Relaxed structures from a DFT study of the C54 TiSi2(001) / 6.8 B atoms per nm² / C54 TiSi2(001) junction

They can include metastable forms and reference structures, such as a clean host or a free molecule. Learned potentials proposed many of the starting structures, and made any amorphous part.

The stack (B4Si60Ti30), relaxed in r2SCAN under constraints:
94
Lattice="8.2279 0 0 -4.1139 7.1682 0 0 0 35" pbc="T T F"
Ti 2.057 1.195 6.5
Si 4.834 1.195 6.5
Si 7.508 1.195 6.5
Ti -2.057 3.584 6.5
Si 0.72 3.584 6.5
Si 3.394 3.584 6.5
Si -3.394 5.973 6.5
Si -0.72 5.973 6.5
Ti 2.057 5.973 6.5
Ti 0 0 8.63
Si 2.777 0 8.63
Si 5.451 0 8.63
Si -1.337 2.389 8.63
Si 1.337 2.389 8.63
Ti 4.114 2.389 8.63
Ti 0 4.779 8.63
Si 2.777 4.779 8.63
Si 5.451 4.779 8.63
Si 0.73 1.2 10.786
Si 3.386 1.188 10.802
Ti 6.174 1.195 10.782
Si -0.69 3.575 10.756
Ti 2.066 3.57 10.769
Si 4.849 3.561 10.773
Ti -2.066 5.986 10.768
Si 0.688 5.986 10.766
Si 3.386 5.994 10.774
Si -1.491 4.659 12.771
Si 1.493 4.892 12.784
Si 1.324 0.026 12.927
Si 6.922 0.019 12.935
Ti 0.02 2.438 12.923
Si 5.39 2.372 12.946
Ti 4.103 4.764 12.896
Si 2.815 2.374 12.953
Ti 0.003 7.13 12.954
B -0.008 4.789 14.138
Si 7.422 1.333 15.044
Si -3.283 5.825 15.001
Ti -1.993 3.608 15.142
Si 3.43 3.571 15.144
Ti 2.048 5.97 15.128
Ti 2.011 1.173 15.164
Si 4.807 1.233 15.167
Si 0.805 3.412 15.364
Si -0.806 6.14 15.398
B 0.075 0.009 16.293
Si 2.885 2.24 17.345
Si 5.362 2.595 17.32
Si 1.183 4.897 17.328
Si 2.603 6.89 17.482
Ti 4.148 0.024 17.59
Ti -0.001 2.364 17.59
Si -1.399 4.788 17.562
Ti 4.06 4.794 17.558
Si -2.584 7.102 17.721
B 6.161 1.27 18.605
B 2.047 3.584 18.596
Ti 2.044 1.256 19.814
Ti 6.17 3.549 19.796
Si -3.382 5.989 19.811
Si -0.775 5.955 19.807
Ti 2.039 5.952 19.808
Si 3.551 3.702 19.949
Si 4.664 1.091 19.96
Si -0.579 1.253 19.954
Si 0.566 3.524 19.961
Si -1.366 2.386 21.992
Si 1.344 2.401 22
Ti 4.109 2.395 22.004
Ti -0.015 4.798 22
Si 2.753 4.791 21.987
Si 5.439 4.787 21.97
Si -1.335 7.166 21.966
Si 1.351 7.166 21.987
Ti 4.112 7.158 21.997
Si 0.713 1.2 24.137
Si 3.387 1.2 24.137
Ti 6.164 1.2 24.137
Si -0.727 3.59 24.137
Ti 2.05 3.59 24.137
Si 4.827 3.59 24.137
Ti -2.064 5.979 24.137
Si 0.713 5.979 24.137
Si 3.387 5.979 24.137
Si 1.33 0.006 26.267
Ti 4.107 0.006 26.267
Si 6.884 0.006 26.267
Ti -0.007 2.395 26.267
Si 2.77 2.395 26.267
Si 5.444 2.395 26.267
Si -1.344 4.785 26.267
Si 1.33 4.785 26.267
Ti 4.107 4.785 26.267

The stack (B4Si60Ti30), relaxed in r2SCAN under constraints:
94
Lattice="8.2279 0 0 -4.1139 7.1682 0 0 0 35" pbc="T T F"
Ti 2.057 1.195 6.5
Si 4.834 1.195 6.5
Si 7.508 1.195 6.5
Ti -2.057 3.584 6.5
Si 0.72 3.584 6.5
Si 3.394 3.584 6.5
Si -3.394 5.973 6.5
Si -0.72 5.973 6.5
Ti 2.057 5.973 6.5
Ti 0 0 8.63
Si 2.777 0 8.63
Si 5.451 0 8.63
Si -1.337 2.389 8.63
Si 1.337 2.389 8.63
Ti 4.114 2.389 8.63
Ti 0 4.779 8.63
Si 2.777 4.779 8.63
Si 5.451 4.779 8.63
Si 0.728 1.203 10.797
Si 3.377 1.195 10.792
Ti 6.172 1.197 10.78
Si -0.689 3.579 10.772
Ti 2.066 3.568 10.767
Si 4.851 3.566 10.776
Ti -2.06 5.985 10.766
Si 0.697 5.975 10.757
Si 3.389 5.994 10.782
Si -1.51 4.675 12.794
Si 1.499 4.882 12.776
Si 1.332 0.014 12.937
Si 6.937 0.035 12.942
Ti 4.111 4.764 12.906
Ti 0.015 7.156 12.914
Ti 0.003 2.431 12.954
Si 2.814 2.377 12.958
Si 5.418 2.379 12.951
B 0.002 4.725 14.129
Si 4.636 6.032 15.011
Ti 2.024 5.962 15.124
Ti 2.044 1.163 15.178
Si 7.534 1.186 15.187
Si 4.841 1.266 15.158
Ti -2.019 3.64 15.166
Si 3.42 3.567 15.151
Si -0.545 6.3 15.234
Si 0.82 3.388 15.388
B -2.135 5.953 16.429
Si 5.372 2.556 17.343
Si 1.247 4.941 17.337
Si 2.853 7.028 17.297
Si 2.875 2.235 17.372
Ti 4.142 0.015 17.603
Ti -0.026 2.385 17.604
Ti 4.095 4.78 17.584
Si 1.213 0.125 17.727
Si -1.277 4.646 17.705
B 6.173 1.191 18.593
B 2.044 3.593 18.601
Ti 2.054 1.248 19.827
Ti 6.159 3.536 19.827
Si -3.376 5.975 19.822
Si -0.759 5.972 19.818
Ti 2.051 5.971 19.775
Si 4.678 1.084 19.956
Si -0.602 1.259 19.977
Si 0.579 3.516 19.977
Si 3.543 3.701 19.957
Si -1.362 2.383 22.01
Si 1.347 2.397 22.01
Ti 4.107 2.391 22.004
Ti -0.018 4.797 22
Si 2.742 4.797 21.985
Si 5.435 4.785 21.982
Si -1.331 7.163 21.979
Si 1.357 7.154 21.985
Ti 4.118 7.154 22.001
Si 0.714 1.196 24.142
Si 3.388 1.196 24.142
Ti 6.165 1.196 24.142
Si -0.726 3.586 24.142
Ti 2.051 3.586 24.142
Si 4.828 3.586 24.142
Ti -2.063 5.975 24.142
Si 0.714 5.975 24.142
Si 3.388 5.975 24.142
Si 1.331 0.001 26.272
Ti 4.108 0.001 26.272
Si 6.885 0.001 26.272
Ti -0.006 2.391 26.272
Si 2.771 2.391 26.272
Si 5.445 2.391 26.272
Si -1.343 4.78 26.272
Si 1.331 4.78 26.272
Ti 4.108 4.78 26.272

The stack (B4Si60Ti30), relaxed in r2SCAN under constraints:
94
Lattice="8.2279 0 0 -4.1139 7.1682 0 0 0 35" pbc="T T F"
Ti 2.057 1.195 6.5
Si 4.834 1.195 6.5
Si 7.508 1.195 6.5
Ti -2.057 3.584 6.5
Si 0.72 3.584 6.5
Si 3.394 3.584 6.5
Si -3.394 5.973 6.5
Si -0.72 5.973 6.5
Ti 2.057 5.973 6.5
Ti 0 0 8.63
Si 2.777 0 8.63
Si 5.451 0 8.63
Si -1.337 2.389 8.63
Si 1.337 2.389 8.63
Ti 4.114 2.389 8.63
Ti 0 4.779 8.63
Si 2.777 4.779 8.63
Si 5.451 4.779 8.63
Si 0.73 1.202 10.79
Si 3.386 1.187 10.79
Ti 6.172 1.194 10.79
Si -0.692 3.574 10.759
Ti 2.068 3.569 10.776
Si 4.851 3.562 10.768
Ti -2.066 5.988 10.776
Si 0.693 5.983 10.758
Si 3.379 5.995 10.769
Si -1.48 4.659 12.781
Si 1.481 4.899 12.781
Si 1.323 0.033 12.941
Si 6.94 0.008 12.94
Ti 0.013 2.437 12.936
Si 2.792 2.357 12.941
Si 5.403 2.381 12.94
Ti 4.114 4.779 12.886
Ti -0.012 7.121 12.936
B 0.001 4.779 14.153
Si 3.269 3.718 15.011
Si -3.267 5.84 15.011
Si 4.901 1.064 15.066
Si 7.442 1.325 15.066
Ti 2.058 1.195 15.209
Ti -2.018 3.595 15.166
Ti 2.018 5.963 15.166
Si 0.786 3.429 15.421
Si -0.785 6.128 15.421
B 4.037 2.392 16.325
B -4.036 7.166 16.325
Si 5.644 2.731 17.5
Ti 4.115 4.779 17.533
Si 2.586 6.827 17.501
Ti 4.135 0.047 17.589
Ti -0.019 2.342 17.588
Si 1.335 4.719 17.588
Si -1.334 4.838 17.587
Si 2.59 2.443 17.756
Si -2.588 7.115 17.755
B 6.172 1.195 18.653
Ti -2.045 3.566 19.847
Si 0.756 3.605 19.834
Si 3.392 3.603 19.826
Si -3.39 5.955 19.825
Si -0.755 5.953 19.834
Ti 2.047 5.992 19.847
Ti 2.058 1.195 19.886
Si 4.662 1.092 19.986
Si -0.546 1.297 19.986
Si 5.475 0.003 22.015
Si -1.36 2.387 22.014
Si 1.322 2.41 22.005
Ti 4.11 2.404 22.009
Ti 0 4.779 22
Si 2.791 4.783 21.987
Si 5.438 4.775 21.987
Si -1.321 7.149 22.004
Ti 4.119 7.155 22.009
Si 0.721 1.195 24.15
Si 3.395 1.195 24.15
Ti 6.172 1.195 24.15
Si -0.719 3.584 24.15
Ti 2.058 3.584 24.15
Si 4.835 3.584 24.15
Ti -2.056 5.974 24.15
Si 0.721 5.974 24.15
Si 3.395 5.974 24.15
Si 1.338 0 26.28
Ti 4.115 0 26.28
Si 6.892 0 26.28
Ti 0.001 2.39 26.28
Si 2.778 2.39 26.28
Si 5.452 2.39 26.28
Si -1.336 4.779 26.28
Si 1.338 4.779 26.28
Ti 4.115 4.779 26.28

The stack (B4Si60Ti30), relaxed in r2SCAN under constraints:
94
Lattice="8.2279 0 0 -4.1139 7.1682 0 0 0 35" pbc="T T F"
Ti 2.057 1.195 6.5
Si 4.834 1.195 6.5
Si 7.508 1.195 6.5
Ti -2.057 3.584 6.5
Si 0.72 3.584 6.5
Si 3.394 3.584 6.5
Si -3.394 5.973 6.5
Si -0.72 5.973 6.5
Ti 2.057 5.973 6.5
Ti 0 0 8.63
Si 2.777 0 8.63
Si 5.451 0 8.63
Si -1.337 2.389 8.63
Si 1.337 2.389 8.63
Ti 4.114 2.389 8.63
Ti 0 4.779 8.63
Si 2.777 4.779 8.63
Si 5.451 4.779 8.63
Si 0.743 1.194 10.788
Si 3.383 1.187 10.799
Ti 6.176 1.189 10.79
Si -0.7 3.578 10.755
Ti 2.067 3.57 10.778
Si 4.852 3.56 10.772
Ti -2.062 5.982 10.775
Si 0.701 5.975 10.768
Si 3.385 5.987 10.769
Si -1.494 4.652 12.779
Si 1.515 4.894 12.807
Si 1.32 0.017 12.941
Ti 0.004 2.415 12.918
Si 5.42 2.362 12.939
Ti 4.108 4.772 12.9
Si 2.779 7.161 12.947
Si 2.786 2.381 12.956
Ti -0.001 7.114 12.951
B -0.005 4.837 14.129
Si 7.536 1.197 15.008
Si -3.217 5.774 15.02
Si 4.601 1.265 15.064
Si 3.592 3.567 15.065
Ti 2.016 1.188 15.237
Si 0.582 3.314 15.245
Ti -2.004 3.529 15.249
Ti 2.059 5.99 15.224
Si -0.766 6.153 15.436
B -3.942 7.049 16.352
B 6.063 1.311 16.457
B 2.117 3.669 16.472
Ti 4.086 4.864 17.537
Ti 4.206 0.079 17.566
Ti 0.002 2.389 17.58
Si -1.361 4.794 17.602
Si 2.874 2.291 17.744
Si 5.351 2.645 17.745
Si 1.238 4.957 17.743
Si -2.508 7.111 17.765
Si 2.779 7.155 17.784
Si 4.906 1.23 19.841
Si -0.683 1.263 19.826
Si 0.753 3.602 19.821
Si 3.391 3.657 19.83
Si -3.359 5.999 19.836
Si -0.732 6.024 19.825
Ti 2.073 1.236 19.876
Ti -2.011 3.644 19.87
Ti 2.082 6.013 19.879
Ti 0.024 0.044 21.97
Si 2.823 0.032 21.98
Si 5.459 0.05 21.986
Si -1.305 2.427 21.986
Si 1.35 2.44 21.985
Ti 4.14 2.436 21.966
Si -2.763 4.829 21.984
Ti 0.027 4.82 21.966
Si 2.819 4.815 21.986
Si 0.748 1.236 24.124
Si 3.422 1.236 24.124
Ti 6.199 1.236 24.124
Si -0.692 3.626 24.124
Ti 2.085 3.626 24.124
Si 4.862 3.626 24.124
Ti -2.029 6.015 24.124
Si 0.748 6.015 24.124
Si 3.422 6.015 24.124
Si 1.365 0.042 26.254
Ti 4.142 0.042 26.254
Si 6.919 0.042 26.254
Ti 0.028 2.431 26.254
Si 2.805 2.431 26.254
Si 5.479 2.431 26.254
Si -1.309 4.821 26.254
Si 1.365 4.821 26.254
Ti 4.142 4.821 26.254

The stack (B4Si60Ti30), relaxed in r2SCAN under constraints:
94
Lattice="8.2279 0 0 -4.1139 7.1682 0 0 0 35" pbc="T T F"
Ti 2.057 1.195 6.5
Si 4.834 1.195 6.5
Si 7.508 1.195 6.5
Ti -2.057 3.584 6.5
Si 0.72 3.584 6.5
Si 3.394 3.584 6.5
Si -3.394 5.973 6.5
Si -0.72 5.973 6.5
Ti 2.057 5.973 6.5
Ti 0 0 8.63
Si 2.777 0 8.63
Si 5.451 0 8.63
Si -1.337 2.389 8.63
Si 1.337 2.389 8.63
Ti 4.114 2.389 8.63
Ti 0 4.779 8.63
Si 2.777 4.779 8.63
Si 5.451 4.779 8.63
Si 0.728 1.188 10.774
Si 3.389 1.201 10.774
Ti 6.172 1.194 10.782
Si -0.731 3.592 10.775
Ti 2.06 3.584 10.785
Si 4.849 3.574 10.761
Ti -2.058 5.973 10.785
Si 0.734 5.965 10.775
Si 3.381 5.984 10.762
Si 1.325 0.017 12.927
Ti 0.02 2.405 12.884
Si 2.79 2.373 12.927
Si 5.421 2.408 12.908
Si -1.295 4.761 12.931
Si 1.296 4.797 12.93
Ti 4.114 4.779 12.852
Si 2.808 7.15 12.908
Ti -0.019 7.153 12.884
Si 4.924 1.037 14.999
Si 7.42 1.354 14.999
Si 3.303 3.741 14.999
Si -3.301 5.818 14.998
Ti 2.058 1.195 15.143
Si 0.685 3.607 15.137
Si -0.683 5.951 15.138
Ti 6.115 3.558 15.156
Ti 2.115 6.001 15.156
B 4.182 2.431 16.258
B 4.047 7.129 16.258
Si -1.232 4.593 17.309
Si 1.234 4.965 17.309
Ti 4.073 0.009 17.537
Si 1.457 0.204 17.485
Si 2.659 2.186 17.486
Ti 0.043 2.38 17.536
Ti 4.115 4.778 17.523
Si 6.684 0.033 17.665
Si 5.66 2.357 17.665
B 2.047 3.674 18.615
B -2.045 5.885 18.616
Ti 2.058 1.194 19.829
Si 4.862 1.217 19.804
Si 7.482 1.173 19.804
Ti -2.061 3.636 19.802
Ti 2.063 5.921 19.802
Si 3.552 3.654 19.949
Si 4.678 5.904 19.949
Si 0.549 3.47 19.961
Si -0.547 6.087 19.961
Ti -0.004 0.014 21.992
Si 2.763 0.003 21.993
Si 5.445 0.006 21.97
Si -1.33 2.384 21.97
Si 1.352 2.387 21.993
Ti 4.12 2.376 21.992
Ti 0.001 4.779 22.007
Si 2.764 4.772 21.997
Si 5.465 4.786 21.997
Si 0.721 1.195 24.139
Si 3.395 1.195 24.139
Ti 6.172 1.195 24.139
Si -0.719 3.584 24.139
Ti 2.058 3.584 24.139
Si 4.835 3.584 24.139
Ti -2.056 5.974 24.139
Si 0.721 5.974 24.139
Si 3.395 5.974 24.139
Si 1.338 0 26.269
Ti 4.115 0 26.269
Si 6.892 0 26.269
Ti 0.001 2.39 26.269
Si 2.778 2.39 26.269
Si 5.452 2.39 26.269
Si -1.336 4.779 26.269
Si 1.338 4.779 26.269
Ti 4.115 4.779 26.269

The stack (B4Si60Ti30), relaxed in r2SCAN under constraints:
94
Lattice="8.2279 0 0 -4.1139 7.1682 0 0 0 35" pbc="T T F"
Ti 2.057 1.195 6.5
Si 4.834 1.195 6.5
Si 7.508 1.195 6.5
Ti -2.057 3.584 6.5
Si 0.72 3.584 6.5
Si 3.394 3.584 6.5
Si -3.394 5.973 6.5
Si -0.72 5.973 6.5
Ti 2.057 5.973 6.5
Ti 0 0 8.63
Si 2.777 0 8.63
Si 5.451 0 8.63
Si -1.337 2.389 8.63
Si 1.337 2.389 8.63
Ti 4.114 2.389 8.63
Ti 0 4.779 8.63
Si 2.777 4.779 8.63
Si 5.451 4.779 8.63
Si 0.709 1.223 10.753
Si 3.411 1.163 10.753
Ti 6.174 1.193 10.778
Si -0.742 3.583 10.785
Ti 2.054 3.588 10.761
Si 4.852 3.591 10.793
Ti -2.048 5.966 10.761
Si 0.747 5.971 10.785
Si 3.381 5.963 10.793
Si 1.359 0.048 12.82
Si 2.763 2.337 12.82
Si 6.92 0.011 12.934
Ti -0.011 2.387 12.939
Si 5.431 2.375 12.934
Si -1.305 4.793 12.925
Si 1.314 4.761 12.925
Ti 0.019 7.166 12.938
Ti 4.118 4.777 12.962
Si 3.314 3.317 14.915
Si -3.298 6.232 14.915
Ti 2.065 1.19 15.082
Si 4.823 1.211 15.117
Si 7.534 1.169 15.117
Si 0.674 3.609 15.102
Ti 6.118 3.63 15.096
Si -0.657 5.94 15.102
Ti 2.126 5.918 15.096
B 4.124 4.773 15.975
Si 0.699 1.032 17.179
Si 3.433 1.343 17.18
Si -0.676 3.724 17.174
Si 0.694 5.82 17.175
Si 4.946 3.397 17.347
Si 3.299 6.146 17.348
Ti 6.18 1.187 17.402
Ti 2.094 3.607 17.392
Ti -2.075 5.937 17.393
B 4.131 -0.001 18.489
B 0.002 2.376 18.488
B 4.124 4.771 18.574
Ti 4.117 2.387 19.622
Ti 0.01 4.771 19.594
Ti -4.097 7.154 19.622
Si 5.617 0.062 19.829
Si 6.745 2.313 19.829
Si 1.502 2.436 19.807
Si -1.483 7.106 19.807
Si 2.607 4.688 19.858
Si -2.587 4.854 19.858
Si 0.709 3.574 21.844
Si -0.691 5.966 21.845
Ti 2.066 1.187 21.879
Si 4.826 1.187 21.857
Si 7.534 1.186 21.857
Ti -2.044 3.572 21.89
Si 3.425 3.571 21.869
Si -3.407 5.97 21.869
Ti 2.062 5.969 21.89
Ti 0.01 2.381 24.017
Si 2.787 2.381 24.017
Si 5.461 2.381 24.017
Si -1.327 4.77 24.017
Si 1.347 4.77 24.017
Ti 4.124 4.77 24.017
Si -2.767 7.159 24.017
Ti 0.01 7.159 24.017
Si 2.787 7.159 24.017
Si 0.73 1.186 26.148
Si 3.404 1.186 26.148
Ti 6.181 1.186 26.148
Si -0.71 3.575 26.148
Ti 2.067 3.575 26.148
Si 4.844 3.575 26.148
Ti -2.047 5.965 26.148
Si 0.73 5.965 26.148
Si 3.404 5.965 26.148

The stack (B4Si60Ti30), relaxed in r2SCAN under constraints:
94
Lattice="8.2279 0 0 -4.1139 7.1682 0 0 0 35" pbc="T T F"
Ti 2.057 1.195 6.5
Si 4.834 1.195 6.5
Si 7.508 1.195 6.5
Ti -2.057 3.584 6.5
Si 0.72 3.584 6.5
Si 3.394 3.584 6.5
Si -3.394 5.973 6.5
Si -0.72 5.973 6.5
Ti 2.057 5.973 6.5
Ti 0 0 8.63
Si 2.777 0 8.63
Si 5.451 0 8.63
Si -1.337 2.389 8.63
Si 1.337 2.389 8.63
Ti 4.114 2.389 8.63
Ti 0 4.779 8.63
Si 2.777 4.779 8.63
Si 5.451 4.779 8.63
Si 0.742 1.19 10.771
Si 3.375 1.205 10.77
Ti 6.172 1.191 10.789
Si -0.741 3.588 10.771
Ti 2.057 3.587 10.789
Si 4.854 3.572 10.769
Ti -2.056 5.973 10.79
Si 0.731 5.966 10.764
Si 3.385 5.979 10.764
Si 1.298 0.019 12.923
Ti 4.129 0.005 12.876
Ti 0.001 2.389 12.885
Si 2.788 2.382 12.927
Si 5.442 2.397 12.927
Si -1.296 4.76 12.923
Si 1.36 4.816 12.937
Ti 4.1 4.774 12.876
Si 2.756 7.131 12.937
Si -0.698 1.23 14.968
Si 4.601 1.246 15.02
Si 0.7 3.548 14.968
Si 3.629 3.532 15.02
Si -3.282 5.771 15.006
Si -0.83 6.176 15.006
Ti 1.994 1.231 15.25
Ti -1.992 3.547 15.25
Ti 2.058 5.974 15.215
B -0.118 4.864 16.314
B -3.994 7.082 16.315
B 6.053 1.28 16.415
B 2.177 3.498 16.416
Ti 0.001 2.389 17.516
Ti 4.051 4.815 17.48
Ti 0.065 7.131 17.48
Si 2.889 2.186 17.724
Si 5.341 2.592 17.724
Si -1.57 4.83 17.71
Si -2.542 7.116 17.71
Si 1.359 4.814 17.762
Si 2.757 7.132 17.762
Si -0.697 1.232 19.793
Si 4.875 1.176 19.807
Si 0.699 3.547 19.793
Si 3.355 3.603 19.807
Si -3.383 5.966 19.803
Si -0.729 5.981 19.803
Ti 2.058 5.973 19.845
Ti 2.044 1.19 19.854
Ti -2.042 3.588 19.854
Ti 0 0.004 21.941
Ti 4.115 2.389 21.941
Ti 0.002 4.775 21.941
Si 5.43 0.004 21.959
Si -1.326 2.383 21.966
Si 1.328 2.396 21.966
Si 2.799 4.774 21.959
Si 5.432 4.79 21.961
Si -1.316 7.157 21.961
Si 0.721 1.194 24.1
Si 3.395 1.194 24.1
Ti 6.172 1.194 24.1
Si -0.719 3.584 24.1
Ti 2.058 3.584 24.1
Si 4.835 3.584 24.1
Ti -2.056 5.973 24.1
Si 0.721 5.973 24.1
Si 3.395 5.973 24.1
Si 1.338 0 26.23
Ti 4.115 0 26.23
Si 6.892 0 26.23
Ti 0.001 2.389 26.23
Si 2.778 2.389 26.23
Si 5.452 2.389 26.23
Si -1.336 4.778 26.23
Si 1.338 4.778 26.23
Ti 4.115 4.778 26.23

The stack (B4Si60Ti30), relaxed in r2SCAN under constraints:
94
Lattice="8.2279 0 0 -4.1139 7.1682 0 0 0 35" pbc="T T F"
Ti 2.057 1.195 6.5
Si 4.834 1.195 6.5
Si 7.508 1.195 6.5
Ti -2.057 3.584 6.5
Si 0.72 3.584 6.5
Si 3.394 3.584 6.5
Si -3.394 5.973 6.5
Si -0.72 5.973 6.5
Ti 2.057 5.973 6.5
Ti 0 0 8.63
Si 2.777 0 8.63
Si 5.451 0 8.63
Si -1.337 2.389 8.63
Si 1.337 2.389 8.63
Ti 4.114 2.389 8.63
Ti 0 4.779 8.63
Si 2.777 4.779 8.63
Si 5.451 4.779 8.63
Si 0.738 1.188 10.766
Si 3.381 1.201 10.776
Ti 6.175 1.194 10.787
Si -0.742 3.594 10.769
Ti 2.058 3.584 10.785
Si 4.857 3.573 10.769
Ti -2.059 5.973 10.787
Si 0.735 5.966 10.776
Si 3.378 5.979 10.766
Si 1.357 0.027 12.926
Ti 4.115 0 12.893
Ti 0.022 2.407 12.871
Si 2.775 2.377 12.942
Si 5.433 2.397 12.933
Si -1.317 4.771 12.933
Si 1.341 4.791 12.943
Ti 4.094 4.762 12.872
Si 2.759 7.14 12.925
Si -0.711 1.325 14.924
Si 4.827 5.844 14.928
Si 4.595 1.25 15.032
Si 3.567 3.541 15.039
Si 0.549 3.626 15.039
Si -0.479 5.917 15.032
Ti 1.993 1.179 15.233
Ti 2.122 5.99 15.233
Ti -2.056 3.583 15.279
B 8.225 0.002 16.303
B 6.079 1.257 16.416
B 2.058 3.583 16.406
B -1.961 5.907 16.417
Ti 0.013 2.33 17.505
Ti 4.103 4.836 17.505
Ti 0.001 7.167 17.483
Si 2.852 2.252 17.7
Si 5.33 2.578 17.726
Si -1.213 4.587 17.726
Si 1.264 4.913 17.701
Si 1.424 0.066 17.801
Si 2.689 7.099 17.803
Si 4.866 1.174 19.809
Si 7.514 1.23 19.817
Si 0.747 3.554 19.802
Si 3.37 3.612 19.802
Si -3.397 5.936 19.817
Si -0.751 5.992 19.809
Ti 2.06 1.206 19.866
Ti -2.056 3.583 19.865
Ti 2.056 5.959 19.866
Ti 4.115 2.39 21.944
Ti -0.001 4.777 21.944
Ti -4.114 7.167 21.946
Si 5.43 0.007 21.971
Si -1.325 2.381 21.975
Si 1.318 2.397 21.975
Si 2.797 4.769 21.975
Si 5.439 4.786 21.975
Si -1.316 7.16 21.97
Si 0.721 1.194 24.108
Si 3.395 1.194 24.108
Ti 6.172 1.194 24.108
Si -0.719 3.583 24.108
Ti 2.058 3.583 24.108
Si 4.835 3.583 24.108
Ti -2.056 5.973 24.108
Si 0.721 5.973 24.108
Si 3.395 5.973 24.108
Ti 0.001 2.389 26.239
Si 2.778 2.389 26.239
Si 5.452 2.389 26.239
Si -1.336 4.778 26.239
Si 1.338 4.778 26.239
Ti 4.115 4.778 26.239
Si -2.776 7.167 26.239
Ti 0.001 7.167 26.239
Si 2.778 7.167 26.239

The stack (B4Si60Ti30), relaxed in r2SCAN under constraints:
94
Lattice="8.2279 0 0 -4.1139 7.1682 0 0 0 35" pbc="T T F"
Ti 2.057 1.195 6.5
Si 4.834 1.195 6.5
Si 7.508 1.195 6.5
Ti -2.057 3.584 6.5
Si 0.72 3.584 6.5
Si 3.394 3.584 6.5
Si -3.394 5.973 6.5
Si -0.72 5.973 6.5
Ti 2.057 5.973 6.5
Ti 0 0 8.63
Si 2.777 0 8.63
Si 5.451 0 8.63
Si -1.337 2.389 8.63
Si 1.337 2.389 8.63
Ti 4.114 2.389 8.63
Ti 0 4.779 8.63
Si 2.777 4.779 8.63
Si 5.451 4.779 8.63
Si 0.731 1.189 10.775
Si 3.382 1.201 10.781
Ti 6.173 1.19 10.777
Si -0.737 3.587 10.775
Ti 2.057 3.585 10.784
Si 4.847 3.574 10.768
Ti -2.058 5.967 10.782
Si 0.733 5.963 10.78
Si 3.389 5.978 10.766
Ti 0.012 2.404 12.889
Si 2.786 2.386 12.938
Si 5.433 2.39 12.907
Si -1.287 4.755 12.936
Si 1.317 4.792 12.947
Ti 4.096 4.757 12.871
Ti -0.017 7.15 12.893
Si 2.749 7.135 12.912
Si -2.811 7.165 12.907
Si -0.711 1.243 14.94
Si 4.577 1.278 14.979
Si -3.224 5.745 14.976
Ti 1.984 1.18 15.137
Si 0.704 3.624 15.141
Si 3.424 3.615 15.128
Si -0.666 5.965 15.143
Ti 6.183 3.495 15.173
Ti 2.11 6.029 15.159
B -4.027 7.034 16.234
B 6.017 1.31 16.382
Si 2.881 2.343 17.257
Si -1.241 4.639 17.32
Si 1.242 4.962 17.313
Ti 4.132 0.053 17.544
Si 1.54 0.327 17.5
Ti 4.09 4.864 17.51
Ti 0.029 2.427 17.56
Si 5.319 2.616 17.705
Si 2.725 7.14 17.712
B 2.078 3.636 18.581
B -2.027 5.947 18.615
Si 4.885 1.242 19.811
Si 7.513 1.234 19.796
Ti 2.085 1.261 19.802
Ti -2.034 3.688 19.807
Ti 2.074 5.961 19.805
Si 0.58 3.517 19.941
Si 4.704 5.947 19.95
Si 3.54 3.702 19.959
Si -0.532 6.13 19.955
Si 2.771 0.047 21.985
Si 5.457 0.042 21.97
Ti 0.004 0.057 21.983
Si -1.317 2.423 21.968
Si 1.367 2.422 21.984
Ti 4.137 2.416 21.989
Si -2.753 4.829 21.999
Ti 0.009 4.817 21.998
Si 2.777 4.814 21.999
Si 0.734 1.231 24.135
Si 3.408 1.231 24.135
Ti 6.185 1.231 24.135
Si -0.706 3.62 24.135
Ti 2.071 3.62 24.135
Si 4.848 3.62 24.135
Ti -2.043 6.01 24.135
Si 0.734 6.01 24.135
Si 3.408 6.01 24.135
Si 1.351 0.036 26.265
Ti 4.128 0.036 26.265
Si 6.905 0.036 26.265
Ti 0.014 2.425 26.265
Si 2.791 2.425 26.265
Si 5.465 2.425 26.265
Si -1.323 4.815 26.265
Si 1.351 4.815 26.265
Ti 4.128 4.815 26.265
